Relaxed structures from a DFT study of the reaction Si2H6(g) → Si2H5* + H* (dissociative adsorption) at the two atoms of one dimer (bare Si and bare Si) on clean Si(001)-2×1, with one C atom just under the site

They can include metastable forms and reference structures, such as a clean host or a free molecule. Learned potentials proposed many of the starting structures, and made any amorphous part.

A slab (CH38Si113), relaxed in r2SCAN+rVV10 with the first 64 atoms held:
152
Lattice="15.3748 0 0 0 15.3748 0 0 0 25" pbc="T T F"
H 1.922 0.789 6
H 5.766 0.789 6
H 9.609 0.789 6
H 13.453 0.789 6
H 1.922 3.055 6
H 5.766 3.055 6
H 9.609 3.055 6
H 13.453 3.055 6
H 1.922 4.633 6
H 5.766 4.633 6
H 9.609 4.633 6
H 13.453 4.633 6
H 1.922 6.899 6
H 5.766 6.899 6
H 9.609 6.899 6
H 13.453 6.899 6
H 1.922 8.476 6
H 5.766 8.476 6
H 9.609 8.476 6
H 13.453 8.476 6
H 1.922 10.742 6
H 5.766 10.742 6
H 9.609 10.742 6
H 13.453 10.742 6
H 1.922 12.32 6
H 5.766 12.32 6
H 9.609 12.32 6
H 13.453 12.32 6
H 1.922 14.586 6
H 5.766 14.586 6
H 9.609 14.586 6
H 13.453 14.586 6
Si 1.922 1.922 6.968
Si 5.766 1.922 6.968
Si 9.609 1.922 6.968
Si 13.453 1.922 6.968
Si 1.922 5.766 6.968
Si 5.766 5.766 6.968
Si 9.609 5.766 6.968
Si 13.453 5.766 6.968
Si 1.922 9.609 6.968
Si 5.766 9.609 6.968
Si 9.609 9.609 6.968
Si 13.453 9.609 6.968
Si 1.922 13.453 6.968
Si 5.766 13.453 6.968
Si 9.609 13.453 6.968
Si 13.453 13.453 6.968
Si 0 1.922 8.327
Si 3.844 1.922 8.327
Si 7.687 1.922 8.327
Si 11.531 1.922 8.327
Si 0 5.766 8.327
Si 3.844 5.766 8.327
Si 7.687 5.766 8.327
Si 11.531 5.766 8.327
Si 0 9.609 8.327
Si 3.844 9.609 8.327
Si 7.687 9.609 8.327
Si 11.531 9.609 8.327
Si 0 13.453 8.327
Si 3.844 13.453 8.327
Si 7.687 13.453 8.327
Si 11.531 13.453 8.327
Si 11.535 0.001 9.694
Si 15.298 0.001 9.687
Si 7.672 3.833 9.66
Si 15.371 3.846 9.69
Si 3.926 3.855 9.687
Si 11.594 3.851 9.69
Si 3.889 7.673 9.696
Si 7.643 7.696 9.661
Si 11.564 7.682 9.685
Si 15.331 7.685 9.682
Si 3.885 11.535 9.675
Si 7.663 11.536 9.68
Si 11.572 11.531 9.699
Si 15.334 11.528 9.696
Si 3.846 15.371 9.68
Si 7.616 15.372 9.677
Si 1.975 3.843 10.946
Si 9.616 3.829 10.932
Si 1.916 7.671 10.944
Si 9.584 7.699 10.928
Si 1.934 11.521 10.942
Si 1.881 15.368 10.942
Si 9.559 15.37 10.948
Si 9.61 11.553 10.966
Si 13.489 3.849 11.142
Si 5.832 3.858 11.138
Si 5.798 7.66 11.144
Si 13.447 7.692 11.134
Si 5.775 11.553 11.114
Si 5.724 15.363 11.123
Si 13.412 0.009 11.157
Si 13.454 11.516 11.173
Si 9.584 5.765 12.238
Si 1.918 1.916 12.266
Si 9.568 1.921 12.259
Si 2.043 5.755 12.283
Si 1.912 9.597 12.264
Si 9.615 9.613 12.26
Si 1.907 13.444 12.268
Si 9.577 13.469 12.298
Si 5.738 1.915 12.502
Si 13.485 5.775 12.533
Si 5.723 9.622 12.479
Si 13.437 1.942 12.568
Si 6.121 5.757 12.576
Si 13.419 9.579 12.587
Si 5.754 13.457 12.551
Si 13.436 13.458 12.564
C 7.939 5.741 13.44
Si 11.412 5.76 13.73
Si 7.725 9.523 13.708
Si 0.11 1.835 13.811
Si 7.728 1.912 13.763
Si 3.743 2.027 13.792
Si 11.372 2.046 13.786
Si 3.942 5.669 13.78
Si 0.172 5.888 13.792
Si 0.107 9.474 13.808
Si 11.351 9.54 13.827
Si 3.729 9.712 13.768
Si 3.725 13.342 13.797
Si 11.403 13.372 13.82
Si 0.096 13.557 13.81
Si 7.763 13.596 13.834
Si 8.593 4.071 14.158
Si 8.596 7.364 14.252
Si 2.854 0.002 14.536
Si 10.495 0.026 14.532
Si 1.037 3.865 14.524
Si 0.978 11.514 14.522
Si 8.658 11.531 14.534
Si 2.987 7.657 14.615
Si 10.723 3.944 15.076
Si 10.772 7.586 15.066
Si 10.864 11.476 15.135
Si 3.278 3.87 15.224
Si 3.206 11.516 15.24
Si 0.632 0.007 15.255
Si 8.274 0.096 15.25
Si 0.686 7.674 15.295
H 7.486 7.228 15.897
H 6.27 5.173 16.278
H 3.685 7.558 16.395
Si 6.634 6.465 16.905
H 5.148 9.277 17.258
Si 4.803 7.845 17.399
H 7.491 6.268 18.097
H 4.227 7.554 18.733

A slab (CH38Si113), relaxed in r2SCAN+rVV10 with the first 64 atoms held:
152
Lattice="15.3748 0 0 0 15.3748 0 0 0 25" pbc="T T F"
H 1.922 0.789 6
H 5.766 0.789 6
H 9.609 0.789 6
H 13.453 0.789 6
H 1.922 3.055 6
H 5.766 3.055 6
H 9.609 3.055 6
H 13.453 3.055 6
H 1.922 4.633 6
H 5.766 4.633 6
H 9.609 4.633 6
H 13.453 4.633 6
H 1.922 6.899 6
H 5.766 6.899 6
H 9.609 6.899 6
H 13.453 6.899 6
H 1.922 8.476 6
H 5.766 8.476 6
H 9.609 8.476 6
H 13.453 8.476 6
H 1.922 10.742 6
H 5.766 10.742 6
H 9.609 10.742 6
H 13.453 10.742 6
H 1.922 12.32 6
H 5.766 12.32 6
H 9.609 12.32 6
H 13.453 12.32 6
H 1.922 14.586 6
H 5.766 14.586 6
H 9.609 14.586 6
H 13.453 14.586 6
Si 1.922 1.922 6.968
Si 5.766 1.922 6.968
Si 9.609 1.922 6.968
Si 13.453 1.922 6.968
Si 1.922 5.766 6.968
Si 5.766 5.766 6.968
Si 9.609 5.766 6.968
Si 13.453 5.766 6.968
Si 1.922 9.609 6.968
Si 5.766 9.609 6.968
Si 9.609 9.609 6.968
Si 13.453 9.609 6.968
Si 1.922 13.453 6.968
Si 5.766 13.453 6.968
Si 9.609 13.453 6.968
Si 13.453 13.453 6.968
Si 0 1.922 8.327
Si 3.844 1.922 8.327
Si 7.687 1.922 8.327
Si 11.531 1.922 8.327
Si 0 5.766 8.327
Si 3.844 5.766 8.327
Si 7.687 5.766 8.327
Si 11.531 5.766 8.327
Si 0 9.609 8.327
Si 3.844 9.609 8.327
Si 7.687 9.609 8.327
Si 11.531 9.609 8.327
Si 0 13.453 8.327
Si 3.844 13.453 8.327
Si 7.687 13.453 8.327
Si 11.531 13.453 8.327
Si 11.534 0.001 9.695
Si 15.297 0.001 9.686
Si 7.669 3.833 9.659
Si 15.373 3.846 9.69
Si 3.925 3.855 9.688
Si 11.596 3.851 9.689
Si 3.889 7.673 9.697
Si 7.645 7.695 9.664
Si 11.565 7.682 9.687
Si 15.332 7.684 9.682
Si 3.883 11.536 9.675
Si 7.661 11.537 9.679
Si 11.572 11.531 9.699
Si 15.332 11.529 9.695
Si 3.846 15.371 9.679
Si 7.616 15.372 9.677
Si 1.975 3.845 10.95
Si 9.615 3.824 10.925
Si 1.916 7.668 10.944
Si 9.586 7.701 10.934
Si 1.93 11.522 10.942
Si 1.88 15.366 10.939
Si 9.608 11.558 10.963
Si 9.557 15.372 10.95
Si 13.492 3.848 11.142
Si 5.831 3.859 11.14
Si 5.799 7.659 11.145
Si 13.449 7.692 11.136
Si 5.774 11.555 11.112
Si 5.725 15.363 11.122
Si 13.411 0.008 11.158
Si 13.454 11.517 11.173
Si 9.593 5.758 12.235
Si 1.916 1.912 12.261
Si 9.568 1.923 12.26
Si 2.047 5.755 12.289
Si 1.907 9.597 12.258
Si 9.612 9.621 12.263
Si 1.905 13.444 12.268
Si 9.577 13.471 12.3
Si 5.739 1.915 12.501
Si 13.496 5.773 12.532
Si 5.722 9.623 12.475
Si 13.438 1.941 12.567
Si 6.119 5.757 12.581
Si 13.424 9.581 12.588
Si 5.753 13.457 12.551
Si 13.437 13.457 12.566
C 7.94 5.744 13.444
Si 11.423 5.745 13.726
Si 7.715 9.532 13.72
Si 0.111 1.83 13.808
Si 7.728 1.92 13.765
Si 3.74 2.016 13.783
Si 11.373 2.048 13.785
Si 3.939 5.668 13.788
Si 0.178 5.892 13.798
Si 0.11 9.472 13.812
Si 11.355 9.561 13.827
Si 3.723 9.712 13.75
Si 3.724 13.336 13.796
Si 11.402 13.371 13.822
Si 0.097 13.555 13.814
Si 7.761 13.601 13.838
Si 8.594 4.079 14.172
Si 8.637 7.387 14.168
Si 10.495 0.027 14.53
Si 1.036 3.862 14.518
Si 0.983 11.513 14.523
Si 8.668 11.539 14.536
Si 2.852 15.369 14.535
Si 3 7.664 14.645
Si 10.769 7.588 15.027
Si 10.729 3.941 15.087
Si 3.272 3.853 15.215
Si 3.214 11.507 15.236
Si 10.872 11.483 15.157
Si 0.631 0.006 15.259
Si 8.275 0.104 15.252
Si 0.689 7.676 15.307
H 7.173 7.188 16.141
H 6.288 4.933 16.181
H 3.869 7.935 16.227
Si 6.413 6.19 16.961
Si 4.328 7.135 17.468
H 3.251 6.172 17.779
H 7.162 5.947 18.217
H 4.424 8.195 18.501

A slab (CH38Si113), relaxed in r2SCAN+rVV10 with the first 64 atoms held:
152
Lattice="15.3748 0 0 0 15.3748 0 0 0 25" pbc="T T F"
H 1.922 0.789 6
H 5.766 0.789 6
H 9.609 0.789 6
H 13.453 0.789 6
H 1.922 3.055 6
H 5.766 3.055 6
H 9.609 3.055 6
H 13.453 3.055 6
H 1.922 4.633 6
H 5.766 4.633 6
H 9.609 4.633 6
H 13.453 4.633 6
H 1.922 6.899 6
H 5.766 6.899 6
H 9.609 6.899 6
H 13.453 6.899 6
H 1.922 8.476 6
H 5.766 8.476 6
H 9.609 8.476 6
H 13.453 8.476 6
H 1.922 10.742 6
H 5.766 10.742 6
H 9.609 10.742 6
H 13.453 10.742 6
H 1.922 12.32 6
H 5.766 12.32 6
H 9.609 12.32 6
H 13.453 12.32 6
H 1.922 14.586 6
H 5.766 14.586 6
H 9.609 14.586 6
H 13.453 14.586 6
Si 1.922 1.922 6.968
Si 5.766 1.922 6.968
Si 9.609 1.922 6.968
Si 13.453 1.922 6.968
Si 1.922 5.766 6.968
Si 5.766 5.766 6.968
Si 9.609 5.766 6.968
Si 13.453 5.766 6.968
Si 1.922 9.609 6.968
Si 5.766 9.609 6.968
Si 9.609 9.609 6.968
Si 13.453 9.609 6.968
Si 1.922 13.453 6.968
Si 5.766 13.453 6.968
Si 9.609 13.453 6.968
Si 13.453 13.453 6.968
Si 0 1.922 8.327
Si 3.844 1.922 8.327
Si 7.687 1.922 8.327
Si 11.531 1.922 8.327
Si 0 5.766 8.327
Si 3.844 5.766 8.327
Si 7.687 5.766 8.327
Si 11.531 5.766 8.327
Si 0 9.609 8.327
Si 3.844 9.609 8.327
Si 7.687 9.609 8.327
Si 11.531 9.609 8.327
Si 0 13.453 8.327
Si 3.844 13.453 8.327
Si 7.687 13.453 8.327
Si 11.531 13.453 8.327
Si 11.534 0.002 9.694
Si 15.298 0.001 9.687
Si 7.672 3.833 9.661
Si 15.371 3.846 9.691
Si 3.926 3.855 9.687
Si 11.594 3.851 9.69
Si 3.889 7.673 9.697
Si 7.643 7.696 9.661
Si 11.563 7.682 9.684
Si 15.331 7.685 9.681
Si 3.885 11.535 9.676
Si 7.663 11.536 9.68
Si 11.572 11.53 9.699
Si 15.333 11.528 9.695
Si 3.847 15.371 9.68
Si 7.617 15.372 9.677
Si 1.975 3.844 10.946
Si 9.617 3.829 10.932
Si 1.916 7.671 10.944
Si 9.584 7.698 10.927
Si 1.933 11.522 10.942
Si 1.88 15.368 10.941
Si 9.559 15.371 10.949
Si 9.609 11.55 10.967
Si 13.489 3.85 11.142
Si 5.832 3.858 11.139
Si 5.799 7.661 11.145
Si 13.446 7.692 11.134
Si 5.776 11.553 11.114
Si 5.725 15.363 11.124
Si 13.411 0.01 11.157
Si 13.453 11.517 11.172
Si 9.584 5.765 12.237
Si 1.918 1.916 12.266
Si 9.568 1.922 12.261
Si 2.042 5.756 12.283
Si 1.91 9.597 12.262
Si 9.614 9.61 12.259
Si 1.905 13.444 12.268
Si 9.577 13.468 12.297
Si 5.738 1.916 12.503
Si 13.485 5.776 12.532
Si 5.725 9.623 12.481
Si 13.436 1.942 12.567
Si 6.122 5.757 12.577
Si 13.417 9.58 12.586
Si 5.754 13.456 12.552
Si 13.434 13.458 12.563
C 7.941 5.742 13.443
Si 11.412 5.762 13.728
Si 7.727 9.523 13.713
Si 0.11 1.836 13.809
Si 7.728 1.914 13.765
Si 3.742 2.026 13.792
Si 11.372 2.046 13.789
Si 3.942 5.67 13.78
Si 0.171 5.89 13.792
Si 0.104 9.475 13.807
Si 11.349 9.543 13.826
Si 3.727 9.712 13.764
Si 3.724 13.342 13.797
Si 11.402 13.369 13.82
Si 0.093 13.557 13.81
Si 7.764 13.593 13.835
Si 8.594 4.073 14.162
Si 8.6 7.364 14.255
Si 2.853 0.001 14.536
Si 10.496 0.024 14.53
Si 1.035 3.866 14.523
Si 0.975 11.515 14.521
Si 8.668 11.531 14.532
Si 2.987 7.658 14.615
Si 10.726 3.946 15.078
Si 10.778 7.587 15.068
Si 10.873 11.475 15.148
Si 8.276 0.096 15.248
Si 3.276 3.87 15.222
Si 3.203 11.516 15.237
Si 0.63 0.008 15.253
Si 0.685 7.676 15.296
H 7.541 7.208 15.921
H 6.237 5.198 16.236
H 3.666 7.56 16.406
Si 6.624 6.47 16.89
H 5.194 9.328 17.033
Si 4.833 7.923 17.327
H 7.433 6.228 18.107
H 4.312 7.78 18.707
